Relaxed structures: amorphous B60Li25Si15 oxide

A learned potential made each cell by melting and quenching, and DFT then relaxed it at 0 K.

A cell of the glass, with its volume free (B25Li11O55Si6), relaxed in r2SCAN+rVV10:
97
Lattice="10.1512 0 0 0 10.1512 0 0 0 10.1512" pbc="T T T"
O 4.07 2.711 0.147
Li 7.614 8.853 0.055
O 7.034 2.698 0.162
Li 9.774 0.954 0.34
Li 4.696 7.438 0.289
B 9.307 7.01 0.432
Li 2.006 6.474 0.531
B 0.936 3.277 0.573
O 5.628 9.319 0.594
O 7.967 7.05 0.856
O 1.683 4.35 1.051
O 0.2 6.658 1.119
O 8.441 10.105 1.17
O 0.641 2.199 1.276
O 3.936 4.981 1.342
B 7.029 3.142 1.418
O 5.946 6.154 1.449
O 3.19 7.677 1.357
Si 4.44 2.434 1.727
O 4.482 0.864 1.923
B 7.143 6.688 1.895
B 2.75 4.378 2.022
B 5.334 9.852 2.034
O 5.854 3.135 2.147
O 8.177 3.547 2.094
B 4.839 5.642 2.107
B 7.836 0.399 2.261
B 3.342 8.45 2.408
O 3.176 3.064 2.535
Li 0.802 7.4 2.749
O 6.598 10.085 2.74
Li 1.711 1.829 2.766
Li 0.182 5.055 2.751
O 4.589 8.897 2.857
B 8.775 2.685 2.987
O 8.443 1.379 3.111
O 2.301 5.255 3.127
O 2.13 8.735 3.132
O 7.377 6.931 3.206
O 4.6 5.858 3.422
O 9.701 3.305 3.828
B 3.279 5.902 3.816
O 9.698 6.456 3.789
B 8.579 7.094 3.949
Li 6.519 8.744 4.324
B 1.858 9.267 4.366
O 1.429 1.755 4.702
O 0.572 9.141 4.826
O 2.954 6.737 4.854
O 8.368 8.093 4.926
O 2.798 9.989 5.014
Li 4.668 0.212 5.192
Si 0.344 2.854 5.177
B 2.393 1.1 5.627
O 3.655 1.86 5.644
O 1.148 4.134 5.753
O 5.098 6.575 5.819
B 3.835 7.075 5.846
Si 9.533 8.78 5.847
O 5.119 3.612 6.19
O 5.888 9.391 6.169
O 9.502 2.362 6.348
B 4.115 2.743 6.55
B 6.231 6.438 6.532
O 8.764 10.027 6.545
O 6.808 5.196 6.728
O 1.748 0.891 6.895
B 1.141 4.865 6.895
O 3.349 7.77 6.923
O 10.13 7.84 7.034
B 6.04 4.084 7.082
O 6.902 7.441 7.152
B 6.363 8.776 7.22
O 2.295 5.436 7.287
Si 9.021 1.228 7.404
O 10.121 5.001 7.645
O 3.622 2.778 7.832
Li 8.189 5.967 7.958
Si 2.829 6.755 8.088
B 1.39 0.904 8.179
O 7.835 1.84 8.261
O 6.17 3.566 8.322
B 0.227 7.577 8.354
O 0.041 0.8 8.507
O 6.454 9.135 8.595
B 9.734 4.164 8.702
O 1.503 7.403 8.829
O 4.803 0.599 8.912
O 8.396 4.174 8.935
B 7.394 3.052 8.971
Si 3.702 1.742 9.069
O 3.958 6.344 9.099
O 2.257 1.02 9.234
O 9.299 7.435 9.207
O 0.521 3.477 9.383
B 5.591 9.798 9.449
Li 4.442 4.564 9.585

A cell of the glass, with its volume free (B26Li10O58Si7), relaxed in r2SCAN+rVV10:
101
Lattice="10.497 0 0 0 10.497 0 0 0 10.497" pbc="T T T"
O 2.042 8.092 0.298
O 2.754 10.358 0.378
O 10.27 8.826 0.533
B 8.887 8.67 0.702
B 0.657 1.996 0.81
B 9.84 4.155 0.88
O 4.907 4.431 0.983
O 2.528 4.588 1
B 0.832 8.072 0.977
O 6.025 8.723 0.989
O 6.941 1.193 1.172
Si 6.429 4.954 1.194
O 0.083 3.142 1.407
B 2.381 0.372 1.595
B 3.652 4.329 1.622
O 9.651 5.305 1.589
O 1.678 1.551 1.681
O 7.318 3.754 1.831
O 8.396 8.033 1.801
O 0.801 7.213 2.016
O 6.41 6.271 2.113
Si 6.773 7.854 2.091
Si 6.997 2.24 2.367
Li 1.685 3.52 2.506
O 2.726 10.232 2.746
Si 10.465 6.056 2.77
O 3.665 3.753 2.909
O 5.544 2.319 3.093
O 8.241 1.774 3.312
B 4.886 3.439 3.507
O 0.952 5.009 3.526
O 6.45 8.356 3.578
O 9.487 6.624 3.922
B 2.524 0.063 4.068
B 8.225 0.914 4.368
O 5.505 4.286 4.373
O 10.34 8.778 4.386
O 1.268 0.141 4.609
B 9.369 7.819 4.569
B 0.003 10.121 4.591
O 3.852 5.943 4.72
O 3.629 0.42 4.808
B 5.135 5.555 4.8
O 9.443 0.457 4.868
O 7.038 0.569 4.916
B 1.087 4.961 4.925
Si 6.69 7.836 5.09
O 6.159 6.334 5.301
O 8.297 8.001 5.389
O 0.555 3.842 5.503
O 1.618 6.015 5.587
O 2.992 8.043 5.565
B 3.006 6.59 5.668
B 3.918 0.19 6.124
O 6.006 8.881 6.101
Si 6.551 10.422 6.346
B 2.497 8.769 6.593
O 5.092 0.651 6.71
B 0.769 3.32 6.787
O 3.035 10.003 6.925
Li 9.473 0.79 6.951
O 3.456 6.293 7.074
O 0.035 2.387 7.357
O 1.872 3.933 7.423
O 1.465 8.268 7.351
O 7.742 10.465 7.362
Li 1.542 6.016 7.49
B 0.349 8.923 7.87
O 0.186 10.222 8.008
Li 7.923 8.706 8.144
B 2.923 3.415 8.151
B 3.968 5.745 8.174
O 9.802 8.047 8.186
O 7.572 3.652 8.306
O 8.758 6.041 8.392
Li 1.369 1.169 8.508
O 3.892 4.401 8.497
O 3.095 2.187 8.622
B 9.967 6.729 8.604
Li 4.554 0.777 8.744
B 7.189 2.545 9.023
Li 9.751 2.501 9.054
O 0.573 6.196 9.102
Si 8.173 4.838 9.245
O 4.493 6.535 9.165
O 6.176 8.202 9.168
B 4.867 7.85 9.253
O 8.021 1.573 9.497
O 3.915 8.83 9.524
Li 9.506 0.106 9.566
O 5.969 2.322 9.622
O 6.09 10.474 9.827
Li 4.401 3.28 9.909
O 9.339 4.058 10.105
O 0.308 1.447 10.177
B 6.557 9.19 10.212
O 8.102 9.204 10.227
B 6.716 1.128 10.287
O 7.044 5.358 10.26
Li 1.969 5.979 10.372
B 2.919 9.077 10.409

A cell of the glass, with its volume free (B25Li11O55Si6), relaxed in r2SCAN+rVV10:
97
Lattice="10.3552 0 0 0 10.3552 0 0 0 10.3552" pbc="T T T"
Li 0.226 4.843 0.008
B 8.366 6.689 0.204
O 6.775 9.921 0.245
O 3.058 1.06 0.313
O 6.619 2.714 0.398
O 4.492 3.839 0.41
O 8.073 7.983 0.51
Li 4.572 5.718 0.64
O 9.265 5.946 0.948
O 3.15 7.446 0.893
B 2.671 1.605 1.536
Li 8.268 9.724 1.538
O 9.869 0.245 1.631
Li 9.39 2.063 1.552
B 6.519 2.536 1.754
B 4.261 3.589 1.819
B 0.76 10.298 1.922
O 3.158 2.739 2.087
O 1.237 8.972 2.053
O 1.663 0.986 2.203
Si 2.648 8.232 2.219
O 7.547 1.84 2.387
O 4.056 4.975 2.421
O 5.497 3.035 2.486
Si 8.924 5.652 2.537
O 3.767 9.337 2.592
O 7.359 5.548 2.722
O 9.644 4.206 2.878
O 1.51 4.885 3.107
O 9.691 6.831 3.377
O 2.74 7.114 3.412
O 7.477 10.04 3.372
B 7.433 1.035 3.519
B 0.523 4.037 3.467
Si 2.952 5.502 3.491
Li 6.249 6.781 3.597
B 4.663 9.55 3.577
Li 6.32 4.331 3.695
O 5.623 8.633 3.885
O 4.626 0.406 4.231
O 0.662 3.024 4.351
B 6.909 9.138 4.408
O 7.678 7.899 4.6
Si 9.292 7.676 4.688
O 7.321 1.612 4.766
O 10.032 9.113 4.899
O 3.131 2.061 4.954
O 3.35 5.093 5.017
O 5.7 5.55 5.047
B 3.865 0.944 5.214
Si 1.62 2.343 5.445
B 4.592 5.084 5.632
O 6.804 9.814 5.683
B 7.142 0.746 5.839
O 0.955 0.908 5.765
O 9.679 6.749 5.966
Li 6.694 6.831 6.07
Si 0.214 9.919 6.209
O 3.852 0.437 6.492
O 1.716 3.358 6.717
O 4.586 4.525 6.941
O 1.207 8.959 7.029
O 7.393 1.243 7.106
B 2.188 8.032 7.207
O 3.499 8.518 7.244
O 9.376 10.292 7.224
B 9.237 6.832 7.271
O 1.927 6.717 7.414
O 7.958 7.245 7.476
B 3.722 9.903 7.494
B 8.523 0.842 7.759
B 0.938 3.594 7.814
O 6.002 6.13 7.819
B 5.531 4.845 7.92
Li 3.007 5.136 7.859
O 0.001 2.649 8.113
O 10 6.491 8.318
B 1.022 6.219 8.479
Li 4.688 7.549 8.512
O 1.197 4.693 8.583
B 7.049 6.849 8.554
O 3.771 10.229 8.804
O 5.956 3.996 8.883
O 8.671 1.37 9.031
O 6.411 8.026 9.141
B 9.55 2.444 9.23
O 4.92 1.871 9.33
O 3.717 6.214 9.369
B 3.927 0.997 9.631
O 7.684 6.024 9.578
Li 6.775 1.097 9.651
O 1.407 6.714 9.79
B 5.381 3.127 9.936
Li 7.728 4.123 9.944
B 2.74 6.786 10.09
B 7.025 8.712 10.18
O 9.513 3.215 10.308

A cell of the glass, with its volume free (B26Li10O56Si6), relaxed in r2SCAN+rVV10:
98
Lattice="10.5779 0 0 0 10.5779 0 0 0 10.5779" pbc="T T T"
O 5.037 9.693 0.021
B 2.136 3.696 0.122
Li 10.494 4.085 0.08
O 7.637 9.078 0.099
O 7.159 0.816 0.177
O 0.757 8.206 0.188
B 3.877 1.931 0.29
Li 7.209 2.781 0.386
B 1.515 9.534 0.425
Si 4.032 8.539 0.528
O 3.204 3.049 0.72
O 1.748 4.857 0.662
Si 5.836 0.22 0.899
Li 1.849 6.741 0.85
Li 8.281 5.69 0.954
O 4.849 1.482 1.142
B 7.872 8.287 1.148
B 10.134 0.275 1.202
O 2.693 9.093 1.189
O 7.066 7.148 1.368
B 5.76 6.827 1.543
O 0.756 10.267 1.459
O 5.332 5.527 1.589
O 4.778 7.745 1.716
O 7.302 4.131 1.833
O 10.136 3.457 1.902
Li 3.464 4.562 1.95
B 6.023 4.384 2.026
O 8.918 8.453 1.995
O 9.579 1.106 2.129
Li 0.556 5.127 2.329
O 6.145 10.2 2.374
O 9.468 6.167 2.508
B 9.704 2.386 2.569
O 5.092 3.587 2.689
O 1.826 6.884 2.779
B 9.486 7.46 2.794
Li 1.352 8.78 2.757
Li 8.725 4.512 3.122
B 6.001 0.047 3.649
O 2.566 4.886 3.771
O 9.199 2.61 3.89
B 2.295 6.298 3.852
O 10.099 8.072 3.923
O 5.478 1.266 4
Si 5.037 2.795 4.091
O 8.432 0.443 4.628
O 3.531 2.932 4.683
O 6.42 9.803 4.666
B 8.592 1.78 4.802
B 3.008 4.183 4.882
O 5.974 3.697 5.048
O 2.567 6.898 5.085
B 10.177 7.444 5.131
O 8.282 4.956 5.221
O 10.367 6.082 5.201
B 7.538 10.219 5.327
B 9.553 5.145 5.757
O 8.006 2.361 5.913
Si 7.308 3.831 5.928
O 3.024 4.79 6.109
B 2.89 6.172 6.209
O 10.074 8.166 6.283
O 10.08 4.22 6.588
O 7.755 9.869 6.608
O 6.975 4.289 7.399
O 3.099 6.782 7.403
B 9.805 7.672 7.536
O 9.093 6.532 7.73
B 7.254 10.278 7.808
B 10.033 3.755 7.863
O 5.18 8.381 7.924
O 5.896 0.063 7.965
O 10.5 2.472 8.019
B 4.826 9.722 8.031
O 1.859 1.228 8.144
O 3.546 10.089 8.167
Si 4.304 7.108 8.442
B 1.136 2.243 8.625
O 5.214 5.801 8.621
O 10.351 8.365 8.606
Li 5.427 1.85 8.805
Li 10.553 10.338 8.829
O 8.165 10.409 8.776
O 9.641 4.483 8.937
Si 6.447 4.762 8.871
B 2.734 0.405 8.979
B 9.013 5.839 9.023
O 7.67 5.622 9.543
O 3.697 1.34 9.671
O 1.406 3.101 9.691
O 6.04 3.444 9.662
B 10.472 7.724 9.846
O 1.775 10.261 9.825
O 3.669 7.496 9.905
O 9.773 6.561 10.073
B 8.141 10.385 10.217
O 9.523 0.062 10.572

A cell of the glass, with its volume free (B25Li11O57Si7), relaxed in r2SCAN+rVV10:
100
Lattice="10.3428 0 0 0 10.3428 0 0 0 10.3428" pbc="T T T"
O 2.261 6.53 0.149
O 0.008 1.215 0.433
O 6.82 1.212 0.395
Si 9.27 4.24 0.692
Si 1.978 8.023 0.69
O 5.626 3.529 0.782
B 4.675 4.56 0.751
O 0.395 8.305 0.834
B 0.662 2.225 1.159
O 1.98 2.29 1.293
O 5.687 7.76 1.308
B 6.318 0.722 1.584
O 10.126 3.244 1.631
O 8.741 5.461 1.55
O 4.987 0.68 1.777
O 4.126 4.951 1.894
Li 4.263 6.904 2.19
O 2.599 8.11 2.194
Li 2.926 3.411 2.403
B 7.996 6.177 2.462
O 7.199 0.307 2.577
Li 9.704 8.482 2.559
Li 6.744 8.364 2.728
B 4.167 1.15 2.817
Li 5.558 3.784 2.842
O 6.82 5.453 2.914
O 8.306 7.358 2.945
O 3.188 0.266 3.199
O 4.34 2.377 3.309
Si 2.319 9.268 3.334
O 0.75 9.636 3.332
B 7.224 0.969 3.803
O 10.293 1.549 3.821
O 7.952 2.118 3.98
B 6.058 5.832 3.97
B 9.306 2.372 4.166
O 5.711 7.167 4.239
B 0.232 0.231 4.389
O 2.827 8.476 4.644
O 6.322 0.594 4.751
O 5.56 4.856 4.829
O 9.543 3.549 4.917
O 9.305 9.991 4.854
Li 4.202 2.994 5.095
O 1.22 0.355 5.441
B 5.575 7.441 5.619
B 2.306 1.149 5.693
O 2.466 2.466 5.688
O 7.745 4.968 5.701
B 9.036 9.006 5.741
B 8.501 3.884 5.811
Li 0.949 3.426 5.918
B 6.162 1.047 6.035
Si 3.393 9.079 6.029
O 3.453 0.359 6.146
B 6.349 5.158 6.098
O 4.918 8.531 6.101
O 7.706 8.847 6.106
O 5.665 2.313 6.29
O 9.985 8.211 6.321
O 6.064 6.535 6.49
O 8.329 2.97 6.858
O 6.497 0.304 7.104
O 2.427 8.538 7.197
B 7.187 9.435 7.215
O 5.943 4.412 7.276
B 5.979 3.075 7.423
B 9.9 7.465 7.484
B 2.081 7.306 7.629
B 9.362 2.64 7.702
O 0.082 3.556 7.753
O 0.8 6.88 7.845
Li 3.303 1.114 7.947
O 3.119 6.448 7.985
O 8.809 7.17 8.211
O 9.369 1.462 8.337
Li 5.607 6.131 8.32
O 7.291 9.063 8.492
O 1.681 1.22 8.717
O 6.116 2.501 8.66
B 0.648 4.2 8.851
O 2.006 4.313 8.903
Li 6.164 0.293 9.016
B 7.873 7.837 9.122
Si 0.267 0.77 9.221
O 10.265 9.512 9.164
O 4.316 0.232 9.262
Si 2.897 5.583 9.344
O 4.76 8.226 9.507
O 6.753 7.004 9.57
B 3.964 9.348 9.629
O 10.24 4.733 9.835
O 4.366 5.06 9.815
Si 6.67 2.741 10.167
O 8.071 3.487 10.213
B 9.826 8.722 10.195
O 2.669 9.187 10.167
Li 2.765 1.085 10.333
B 5.771 7.682 10.33
O 8.579 8.28 10.33

A cell of the glass, with its volume free (B27Li11O58Si6), relaxed in r2SCAN+rVV10:
102
Lattice="10.4598 0 0 0 10.4598 0 0 0 10.4598" pbc="T T T"
O 2.062 7.258 0.048
O 5.756 4.53 0.264
B 7.53 1.142 0.457
O 4.612 9.025 0.527
Si 5.271 5.97 0.701
O 2.771 3.409 0.97
O 8.922 8.168 1.138
O 8.494 4.681 1.175
O 3.764 6.08 1.248
B 8.575 9.353 1.179
O 8.236 0.116 1.271
O 6.614 1.902 1.296
B 2.491 6.633 1.271
B 9.611 4.276 1.646
Li 8.163 6.55 1.596
Li 6.799 3.856 1.851
O 6.281 6.534 1.876
B 5.626 1.367 2.058
Si 4.567 9.313 2.125
O 0.226 3.939 2.168
O 1.736 6.653 2.347
O 3.063 9.872 2.292
O 5.616 0.047 2.383
Si 3.085 2.711 2.382
O 4.613 2.197 2.48
O 2.035 1.506 2.725
B 2.135 0.167 2.931
O 4.873 8.093 3.111
Li 1.354 5.026 3.217
B 5.928 7.059 3.175
O 2.936 3.823 3.557
Li 1.189 7.833 3.654
O 7.139 7.581 3.809
O 6.747 4.058 3.869
O 1.342 9.992 3.872
O 5.325 5.993 4.034
B 5.607 4.693 4.296
O 7.377 1.778 4.478
O 8.969 3.481 4.651
B 7.546 3.193 4.787
B 3.465 3.597 4.839
B 7.476 8.419 4.818
Li 4.154 7.342 4.92
O 7.058 9.728 4.931
B 2.182 9.6 4.962
O 4.714 4.014 5.122
B 9.536 4.597 5.093
O 0.482 4.677 5.121
O 0.08 7.332 5.094
O 2.587 8.373 5.142
B 9.326 7.012 5.43
Si 7.726 0.618 5.493
O 8.799 5.7 5.498
Li 1.097 1.713 5.639
O 2.525 0.274 5.718
O 2.698 2.898 5.706
O 8.343 7.961 5.788
O 9.298 0.34 5.945
Li 6.883 6.26 6.148
O 7.135 3.483 6.17
Li 1.529 7.362 6.259
B 1.055 4.83 6.359
B 3.642 0.403 6.523
O 2.288 5.489 6.486
O 5.321 7.325 6.492
O 4.611 9.922 6.453
O 7.072 1.159 7.022
B 9.69 10.207 7.135
B 2.834 2.621 7.166
B 6.86 2.747 7.249
O 0.422 9.553 7.228
Si 5.229 8.671 7.288
O 3.742 1.46 7.382
O 0.446 4.44 7.491
O 1.48 2.267 7.582
B 2.897 5.082 7.702
O 6.691 9.16 7.825
O 3.397 3.816 7.858
O 1.562 7.784 8.238
Si 7.32 0.068 8.345
B 0.639 3.234 8.301
B 1.19 9.103 8.278
O 8.923 10.286 8.268
O 6.481 3.063 8.438
O 9.786 2.692 8.587
O 4.349 8.788 8.703
O 2.983 5.937 8.757
Li 3.749 0.244 9.24
Li 4.96 3.789 9.156
B 2.216 6.986 9.208
O 1.742 9.961 9.19
O 1.273 3.609 9.605
B 1.354 0.712 9.734
B 9.612 1.92 9.68
O 6.805 0.462 9.796
Li 7.44 3.773 9.932
O 5.424 7.043 9.902
B 4.819 8.247 9.893
O 0.089 0.989 10.102
O 2.411 1.522 10.091
O 8.459 2.087 10.379
B 2.104 2.897 10.354
